Relaxed surfaces of Rb2Mg2W3O12 (P213)

Miller indices refer to the conventional cell with roughly a = 10.8 Å. A slab's termination, or an adsorbate's site, needn't be the most stable one. Unless it was free, the lattice is the bulk crystal's, which may come from another functional.

A (100) slab (8 Mg, 48 O, 8 Rb and 12 W atoms), relaxed in r2SCAN with the first 28 atoms held:
76
Lattice="10.8298 0 0 0 10.8298 0 0 0 27.6388" pbc="T T F"
Rb 3.226 3.226 11.63
O 5.204 0.454 11.681
O 10.796 0.73 12.234
Mg 6.888 1.473 12.347
W 10.28 2.409 12.424
Mg 0.949 9.88 12.87
O 8.588 2.509 12.978
Rb 10.055 6.189 13.045
O 7.001 5.381 13.089
W 3.006 6.81 13.27
O 7.553 10.619 13.365
O 2.205 8.373 13.527
O 0.454 3.276 13.609
O 4.684 7.001 13.786
O 10.099 9.244 13.853
O 5.869 2.139 14.03
O 7.619 7.872 14.112
O 2.139 5.625 14.274
W 8.421 9.434 14.369
O 1.586 0.034 14.55
Rb 4.64 10.055 14.594
O 3.173 2.906 14.661
Mg 6.364 6.364 14.769
W 4.865 3.006 15.215
Mg 1.473 3.942 15.292
O 5.381 4.684 15.405
Rb 8.641 2.189 16.008
O 10.619 4.96 15.958
O 7.65 0.533 7.81
O 9.284 2.881 8.463
O 6.369 2.982 8.672
O 10.576 8.861 8.679
W 7.753 1.946 8.846
Rb 0.561 0.777 8.918
O 2.335 7.646 9.171
O 3.491 0.751 9.361
O 10.712 6.074 9.505
Rb 7.657 9.229 9.524
Mg 9.79 4.38 9.563
W 0.615 7.706 9.673
Mg 3.986 7.133 10.114
O 4.703 8.937 10.108
O 7.864 1.272 10.532
O 8.264 4.94 10.603
O 5.536 5.998 10.576
W 3.981 10.511 10.655
O 10.683 3.251 10.892
O 0.41 8.291 11.343
W 6.679 4.898 11.42
O 6.002 3.278 11.547
O 2.927 6.276 11.559
O 2.523 10.297 11.641
O 7.938 5.947 15.998
O 0.587 2.136 16.092
O 8.342 9.969 16.079
W 1.265 0.517 16.218
O 5.825 7.954 16.296
O 5.268 2.164 16.747
O 2.849 0.474 17.036
W 9.396 5.734 16.983
O 2.449 4.143 17.107
O 0.121 10.246 17.063
O 10.117 7.308 17.53
Mg 9.401 9.112 17.524
W 6.03 8.538 17.965
Mg 4.375 1.035 18.076
Rb 2.242 7.016 18.115
O 5.298 10.171 18.134
O 8.905 4.664 18.278
O 7.75 8.599 18.467
Rb 5.976 4.637 18.721
W 2.338 3.469 18.793
O 0.954 2.432 18.966
O 5.161 7.384 18.959
O 3.869 2.534 19.176
O 2.236 4.882 19.829

A (100) slab (8 Mg, 48 O, 8 Rb and 12 W atoms), relaxed in r2SCAN with the first 32 atoms held:
76
Lattice="10.8298 0 0 0 10.8298 0 0 0 27.8676" pbc="T T F"
O 3.276 5.204 11.681
W 7.824 1.395 11.776
Rb 0.775 0.775 12.001
O 3.829 10.796 11.957
O 2.242 7.924 12.068
Mg 9.88 4.466 12.176
W 0.55 7.824 12.622
Mg 3.942 6.888 12.699
O 0.034 6.145 12.812
O 8.373 5.122 13.431
O 5.625 5.869 13.365
Rb 7.604 8.641 13.415
O 7.924 0.842 13.468
W 4.02 10.28 13.635
O 10.537 3.21 13.683
O 4.573 8.588 13.735
O 6.256 3.173 14.132
W 6.81 4.865 14.232
O 0.293 8.625 14.185
O 2.906 6.256 14.399
O 2.457 10.537 14.437
O 5.204 0.454 14.503
Rb 3.226 3.226 14.452
O 10.796 0.73 15.056
Mg 6.888 1.473 15.169
W 10.28 2.409 15.246
Mg 0.949 9.88 15.692
O 8.588 2.509 15.8
O 7.001 5.381 15.911
Rb 10.055 6.189 15.867
W 3.006 6.81 16.092
O 7.553 10.619 16.187
Rb 2.113 6.924 7.557
O 10.68 5.355 7.958
O 7.862 5.859 8.095
O 5.025 7.556 8.277
W 9.415 6.183 8.835
O 9.847 7.965 8.784
O 2.582 4.724 8.981
O 4.694 10.187 9.37
W 5.438 8.564 9.632
O 7.209 8.73 9.904
Mg 9.074 9.198 10.041
Rb 6.288 4.949 10.16
Mg 4.473 0.947 10.444
O 9.257 5.592 10.535
O 3.281 2.456 10.592
W 2.447 4.068 10.585
O 8.765 0.211 10.812
O 6.178 1.562 11.114
O 0.77 3.793 11.122
O 4.878 7.705 11.08
O 10.284 8.736 11.528
O 8.617 2.949 11.602
O 0.546 3.321 16.34
O 2.213 8.364 16.265
O 10.06 9.208 16.745
O 5.951 2.29 16.788
O 4.652 6.976 16.754
O 2.064 5.626 17.055
O 1.573 0.178 17.332
O 7.549 7.87 17.276
W 8.383 9.483 17.283
Mg 6.357 6.362 17.424
Rb 4.541 10.364 17.708
Mg 1.755 3.783 17.826
O 3.621 3.315 17.963
W 5.392 3.149 18.235
O 6.136 4.772 18.497
O 8.248 10.139 18.887
W 1.415 0.768 19.033
O 0.983 2.55 19.083
O 5.805 2.141 19.591
O 2.968 0.444 19.772
O 0.15 10.77 19.909
Rb 8.717 1.509 20.311

A (110) slab (16 Mg, 96 O, 16 Rb and 24 W atoms), relaxed in r2SCAN with the first 98 atoms held:
152
Lattice="10.8298 0 0 0 15.3156 0 0 0 33.9163" pbc="T T F"
O 2.457 5.181 12.181
O 7.924 6.668 12.298
O 8.625 9.543 12.416
Mg 0.949 3.829 12.604
W 2.409 10.889 12.572
W 9.434 13.579 12.632
O 10.099 2.684 12.849
O 5.204 5.662 12.756
O 0.73 10.389 12.802
Rb 6.189 11.487 12.851
W 8.421 2.454 13.349
O 10.796 5.467 13.342
O 5.708 15.137 13.414
O 7.553 4.001 13.476
O 9.244 12.027 13.454
O 9.988 14.846 13.758
Rb 4.64 2.734 13.947
Mg 6.888 5.912 13.947
Mg 9.88 10.144 13.947
Rb 2.189 14.582 13.947
O 10.537 8.191 14.125
O 3.276 11.016 14.119
O 6.256 7.847 14.416
O 1.586 3.336 14.487
W 10.28 6.519 14.664
Rb 3.226 7.658 14.68
O 8.321 1.649 14.937
O 8.588 6.198 15.126
W 5.964 14.599 15.086
O 8.373 9.721 15.299
O 4.96 13.148 15.31
O 7.657 14.137 15.407
O 5.869 5.192 15.608
O 0.034 10.882 15.585
Mg 9.357 0 15.693
W 6.81 8.973 15.684
O 5.625 10.296 15.78
O 0.211 1.191 15.942
W 1.395 2.514 16.039
Mg 3.942 11.487 16.029
O 5.449 0.605 16.138
O 0.454 6.295 16.115
O 2.242 12.666 16.316
O 2.958 1.766 16.424
O 10.375 13.655 16.412
O 3.173 5.289 16.597
W 0.55 12.204 16.637
O 2.906 9.838 16.785
Rb 8.641 3.829 17.042
W 4.865 4.968 17.059
O 7.001 8.151 17.235
O 0.842 3.64 17.306
O 8.691 0.47 17.603
O 5.122 3.296 17.597
Mg 4.466 1.343 17.776
Mg 1.473 5.575 17.776
Rb 10.055 8.753 17.776
Rb 7.604 12.22 17.776
O 4.573 11.956 17.964
O 2.139 7.485 18.246
O 0.293 11.665 18.309
O 3.829 14.775 18.268
O 5.381 6.02 18.38
W 3.006 9.033 18.374
Rb 0.775 0 18.871
O 6.145 1.097 18.921
O 4.684 8.803 18.873
O 10.619 5.824 18.966
Mg 6.364 7.658 19.118
W 4.02 13.224 19.091
W 7.824 0.598 19.151
O 3.21 1.944 19.306
O 2.509 4.819 19.424
O 7.872 6.306 19.541
O 7.619 9.188 19.72
O 2.205 9.956 19.66
O 2.457 12.839 19.839
O 7.924 14.325 19.956
O 8.625 1.885 20.074
W 2.409 3.231 20.229
W 9.434 5.921 20.29
Mg 0.949 11.487 20.262
O 5.204 13.32 20.414
O 0.73 2.731 20.459
Rb 6.189 3.829 20.509
O 10.099 10.342 20.507
W 8.421 10.111 21.006
O 10.796 13.124 21
O 9.244 4.369 21.112
O 5.708 7.48 21.072
O 7.553 11.659 21.134
O 9.988 7.188 21.416
Mg 9.88 2.486 21.605
Rb 2.189 6.925 21.605
Rb 4.64 10.391 21.605
Mg 6.888 13.569 21.605
O 10.537 0.533 21.783
O 3.276 3.359 21.777
O 5.39 12.907 7.848
O 2.811 1.886 9.004
O 2.814 13.048 9.056
W 4.549 12.62 9.316
Rb 6.719 3.023 9.717
O 4.674 10.862 9.734
O 9.115 7.962 10.09
O 4.491 4.301 10.344
Mg 4.552 9.02 10.381
O 3.855 7.144 10.515
Mg 1.589 13.566 10.453
W 3.103 1.467 10.648
O 5.311 13.63 10.613
O 6.36 8.703 10.854
O 4.884 1.271 10.981
O 2.283 15.241 11.034
Rb 0.799 7.677 11.229
O 10.659 13.438 11.331
W 4.024 5.592 11.425
W 7.995 8.21 11.411
Mg 6.245 15.173 11.545
O 3.17 9.544 11.682
O 2.291 2.592 11.783
O 2.529 12.472 11.79
O 7.857 13.987 11.923
O 7.565 1.526 12.076
O 1.625 11.182 22.185
W 10.2 14.176 22.294
O 8.333 9.32 22.592
O 5.928 14.974 22.693
O 7.958 1.837 22.787
W 6.055 7.006 22.773
O 8.509 13.783 22.776
Rb 2.974 13.649 22.97
O 5.05 5.528 23.095
O 7.778 6.622 23.062
O 10.712 3.235 23.303
Mg 9.52 7.644 23.255
O 2.85 8.922 23.341
Mg 4.016 3.934 23.497
W 6.526 1.136 23.571
W 1.527 10.051 23.588
O 5.232 2.385 23.688
O 10.782 9.171 23.738
O 5.612 8.349 23.771
O 0.312 13.88 23.755
O 10.698 6.125 23.974
O 2.322 4.494 24.286
W 0.523 4.508 24.385
Rb 9.415 11.543 24.735
O 1.754 11.05 25.009
O 7.035 0.681 25.178
Rb 9.695 1.495 25.331
O 0.016 4.001 25.975

A (111) slab (16 Mg, 96 O, 16 Rb and 24 W atoms), relaxed in r2SCAN with the first 64 atoms held:
152
Lattice="15.3156 0 0 7.6578 13.2637 0 0 0 29.6743" pbc="T T F"
O 14.823 1.607 12.216
O 21.828 12.034 12.216
O 9.296 12.887 12.216
Mg 7.658 4.421 12.317
Rb 10.753 1.787 13.005
Rb 3.829 3.057 13.005
Rb 8.391 8.419 13.005
O 12.091 5.714 13.098
O 19.637 7.615 13.098
O 14.218 13.199 13.098
Mg 0 0 13.386
O 7.188 2.775 13.492
O 9.319 4.837 13.492
O 6.467 5.652 13.492
O 16.679 5.751 13.774
O 11.957 9.207 13.774
O 17.311 11.569 13.774
Rb 15.316 8.842 14.203
W 7.06 1.173 14.255
W 10.77 5.527 14.255
W 5.144 6.563 14.255
Rb 14.22 3.789 14.421
Rb 20.24 10.421 14.421
Rb 11.487 12.318 14.421
O 13.785 0.678 14.602
O 1.352 0.986 14.602
O 7.836 11.6 14.602
O 8.648 0.79 14.97
O 4.018 5.38 14.97
O 10.308 7.095 14.97
O 5.773 1.294 15.472
O 11.308 4.353 15.472
O 5.892 7.617 15.472
O 17.149 3.562 15.718
Mg 17.398 5.624 15.718
O 13.135 7.366 15.737
O 17.685 7.693 15.737
Mg 11.487 8.648 15.718
O 9.826 9.895 15.718
O 15.127 11.469 15.737
Mg 17.062 12.256 15.718
O 18.972 13.071 15.718
W 12.862 0.589 16.115
W 1.737 1.83 16.115
W 8.375 10.844 16.115
Rb 7.658 4.421 16.209
O 15.488 5.896 16.486
O 12.678 10.166 16.486
O 17.781 10.465 16.486
O 3.289 1.2 16.676
O 12.632 2.248 16.676
O 7.053 9.816 16.676
W 13.94 6.53 17.091
W 18.006 8.808 17.091
W 14.001 11.19 17.091
Mg 5.171 1.436 17.446
O 15.785 1.632 17.354
Mg 11.487 3.761 17.446
Mg 6.315 8.067 17.446
O 8.837 12.041 17.354
O 21.325 12.854 17.354
O 9.849 2.532 17.481
O 4.926 3.468 17.481
O 8.198 7.263 17.481
Rb 0 0 8.054
O 8.007 2.595 8.298
O 5.902 5.032 8.298
O 9.065 5.636 8.298
O 15.397 2.551 9.433
O 9.826 11.918 9.433
O 20.724 12.058 9.433
O 9.883 0.785 9.506
O 3.396 4.312 9.506
O 9.694 8.166 9.506
W 8.358 1.763 9.751
W 5.006 5.144 9.751
W 9.61 6.357 9.751
Mg 11.588 0.076 9.86
Mg 1.929 3.19 9.86
Mg 9.456 9.998 9.86
O 6.98 0.654 10.105
O 11.26 5.718 10.105
O 4.734 6.892 10.105
Rb 15.316 8.842 10.121
O 2.554 1.391 10.2
O 12.834 1.516 10.2
O 7.585 10.356 10.2
W 14.206 2.464 10.8
W 21.394 11.07 10.8
W 10.347 12.993 10.8
O 8.625 2.905 11.113
O 5.861 4.342 11.113
O 8.487 6.017 11.113
O 17.455 6.887 11.196
O 12.552 7.967 11.196
O 15.94 11.673 11.196
O 13.544 4.024 11.297
Mg 12.761 5.914 11.308
Mg 19.129 8.095 11.308
O 20.374 9.717 11.297
Mg 14.057 12.519 11.308
O 12.029 12.786 11.297
O 16.536 4.089 11.461
O 10.588 10.162 11.461
O 18.822 12.277 11.461
O 14.747 6.438 11.708
O 17.682 9.552 11.708
O 13.518 10.537 11.708
W 16.371 5.783 12.04
W 12.138 9.458 12.04
W 17.438 11.287 12.04
O 13.018 5.112 17.497
O 19.696 8.718 17.497
O 13.234 12.698 17.497
O 18.142 5.558 17.584
O 11.058 8.037 17.584
O 16.747 12.933 17.584
O 7.121 1.777 18.066
O 10.216 5.278 18.066
O 5.637 6.208 18.066
W 8.829 1.302 18.259
W 4.371 4.967 18.259
W 9.773 6.995 18.259
O 14.147 7.505 18.594
O 17.058 8.499 18.594
O 14.742 10.523 18.594
Mg 0 0 18.669
Mg 15.316 8.842 19.136
O 4.446 1.324 19.341
O 11.946 3.188 19.341
O 6.582 8.751 19.341
O 1.732 0.165 19.725
O 14.307 1.417 19.725
O 6.935 11.681 19.725
O 9.151 1.168 19.986
O 4.094 4.755 19.986
O 9.729 7.341 19.986
Rb 16.599 3.492 20.122
Rb 10.04 10.407 20.122
Rb 19.308 12.629 20.122
W 3.279 0.612 20.503
W 13.147 2.534 20.503
W 6.548 10.119 20.503
Rb 6.609 0.893 21.072
Rb 11.238 5.277 21.072
Rb 5.127 7.093 21.072
O 13.985 3.936 21.202
O 20.23 10.144 21.202
O 11.732 12.448 21.202
O 12.24 1.673 21.733
O 2.987 1.827 21.733
O 7.747 9.764 21.733
